Relaxed surfaces of GdNaCs2HF5 (I4mm)

Miller indices refer to the conventional cell with roughly a = 6.4 Å, c = 9.1 Å. A slab's termination, or an adsorbate's site, needn't be the most stable one. Unless it was free, the lattice is the bulk crystal's, which may come from another functional.

A (001) slab (6 Cs, 15 F, 3 Gd, 3 H and 3 Na atoms, net moment 21 μB), relaxed in r2SCAN with the first 14 atoms held:
30
Lattice="6.4391 0 0 0 6.4391 0 0 0 30.089" pbc="T T F"
H 3.22 3.22 12.688
F 0 0 12.817
Cs 3.22 0 12.76
Cs 0 3.22 12.76
Gd 0 0 15.037
F 1.566 1.566 15.064
F 4.873 1.566 15.064
Na 3.22 3.22 15.072
F 1.566 4.873 15.064
F 4.873 4.873 15.064
H 0 0 17.258
Cs 3.22 0 17.329
Cs 0 3.22 17.329
F 3.22 3.22 17.387
F 3.22 3.22 8.222
Cs 3.22 0 8.364
Gd 3.22 3.22 10.39
F 1.708 1.571 10.452
F 4.732 1.571 10.452
F 1.708 4.869 10.452
F 4.732 4.869 10.452
Na 0 0 10.649
Na 0 0 19.406
F 1.708 1.577 19.603
F 4.731 1.577 19.603
F 1.708 4.862 19.603
F 4.731 4.862 19.603
Gd 3.22 3.22 19.651
Cs 3.22 0 21.725
H 3.22 3.22 21.857

A (110) slab (6 Cs, 15 F, 3 Gd, 3 H and 3 Na atoms, net moment 21 μB), relaxed in r2SCAN:
30
Lattice="6.4508 0 0 -0.0233 6.4508 0 0 0 30.0395" pbc="T T F"
F 6.433 0.049 8.187
Cs 3.236 0.065 8.295
Gd 6.433 0.013 10.348
F 1.674 1.476 10.437
F 4.792 1.541 10.429
H 1.595 4.907 10.362
F 4.762 4.952 10.407
Na 3.229 3.213 10.625
F -0.015 6.433 12.595
Cs 3.215 0.002 12.74
Cs 6.426 3.229 12.681
F 3.217 3.225 12.815
F 1.649 1.654 15.02
H 4.777 1.677 15.02
Gd 3.194 3.238 15.02
F 1.614 4.795 15.02
F 4.781 4.781 15.02
Na -0.016 6.436 15.02
F 3.217 3.225 17.224
Cs 3.215 0.002 17.3
Cs 6.426 3.229 17.359
F -0.015 6.433 17.444
Na 3.229 3.213 19.414
F 1.674 1.476 19.603
F 4.792 1.541 19.61
F 4.762 4.952 19.632
Gd 6.433 0.013 19.691
H 1.595 4.907 19.678
Cs 3.236 0.065 21.745
F 6.433 0.049 21.853

A (001) slab (6 Cs, 15 F, 3 Gd, 3 H and 3 Na atoms, net moment 21 μB), relaxed in r2SCAN with the first 10 atoms held:
30
Lattice="6.4391 0 0 0 6.4391 0 0 0 27.9028" pbc="T T F"
Cs 3.22 0 12.831
Cs 0 3.22 12.831
H 3.22 3.22 12.76
F 0 0 12.889
Gd 0 0 15.109
F 1.566 1.566 15.135
F 4.873 1.566 15.135
Na 3.22 3.22 15.143
F 1.566 4.873 15.135
F 4.873 4.873 15.135
H 0 0 8.062
Cs 3.22 0 8.306
Cs 0 3.22 8.306
F 3.22 3.22 8.333
Na 0 0 10.501
F 1.655 1.655 10.543
F 4.784 1.655 10.543
Gd 3.22 3.22 10.545
F 1.655 4.784 10.543
F 4.784 4.784 10.543
H 0 0 17.315
Cs 3.22 0 17.448
Cs 0 3.22 17.448
F 3.22 3.22 17.477
Na 0 0 19.59
F 1.671 1.671 19.641
F 4.769 1.671 19.641
Gd 3.22 3.22 19.618
F 1.671 4.769 19.641
F 4.769 4.769 19.641

A (100) slab (8 Cs, 20 F, 4 Gd, 4 H and 4 Na atoms, net moment 28 μB), relaxed in r2SCAN:
40
Lattice="6.4391 0 0 0 9.1393 0 0 0 29.1702" pbc="T T F"
F 1.707 9.106 8.395
F 4.732 9.106 8.395
Cs 3.22 2.089 9.706
H 0 2.286 9.727
Cs 3.22 6.996 9.693
Gd 0 9.109 9.67
F 0 6.847 9.826
Na 0 4.589 10.019
F 1.717 4.577 11.329
F 4.722 4.577 11.329
F 1.519 0.015 11.365
F 4.92 0.015 11.365
Na 3.22 0.015 12.982
Cs 0 2.202 12.978
F 3.22 2.33 12.965
Gd 3.22 4.548 12.953
H 3.22 6.768 12.955
Cs 0 6.916 12.975
F 1.636 4.578 14.494
F 4.803 4.578 14.494
F 1.583 0.008 14.677
F 4.856 0.008 14.677
H 0 2.198 16.215
Cs 3.22 2.346 16.195
Na 0 4.585 16.188
Cs 3.22 6.772 16.192
F 0 6.899 16.205
Gd 0 9.117 16.217
F 1.502 0.007 17.842
F 4.937 0.007 17.842
F 1.7 4.585 17.805
F 4.739 4.585 17.805
Na 3.22 0.019 19.152
F 3.22 2.277 19.345
H 3.22 6.855 19.443
Cs 0 2.426 19.477
Gd 3.22 4.539 19.5
Cs 0 6.659 19.464
F 1.512 4.536 20.775
F 4.927 4.536 20.775

A (112) slab (8 Cs, 20 F, 4 Gd, 4 H and 4 Na atoms, net moment 28 μB), relaxed in r2SCAN with the first 16 atoms held:
40
Lattice="6.4508 0 0 0 9.1063 0 0 0 29.2105" pbc="T T F"
Na 3.269 0 13.007
Cs 0.024 2.277 12.988
F 3.263 2.339 13.001
Gd 3.244 4.553 12.983
Cs 0.024 6.83 12.988
F 3.263 6.767 13.001
H 4.817 4.553 14.55
F 4.908 0 14.641
F 1.7 4.553 14.57
F 1.612 0 14.658
Gd 0.031 0 16.208
F 0.049 2.214 16.227
Cs 3.261 2.277 16.213
Na 0.055 4.553 16.232
Cs 3.261 6.83 16.213
F 0.049 6.892 16.227
F 1.739 0 8.43
F 4.747 0 8.401
Gd 0.009 0 9.68
Cs 3.251 2.114 9.733
Cs 3.251 6.993 9.733
F 0.021 2.273 9.818
F 0.021 6.833 9.818
Na 0.02 4.553 10.035
F 1.744 4.553 11.336
H 1.55 0 11.364
F 4.955 0 11.38
F 4.769 4.553 11.368
H 1.532 0 17.835
F 4.975 0 17.833
F 1.743 4.553 17.787
F 4.812 4.553 17.851
Na 3.231 0 19.129
F 3.26 2.287 19.353
F 3.26 6.819 19.353
Cs 0.009 2.459 19.465
Gd 3.248 4.553 19.503
Cs 0.009 6.647 19.465
F 1.525 4.553 20.759
H 4.909 4.553 20.841
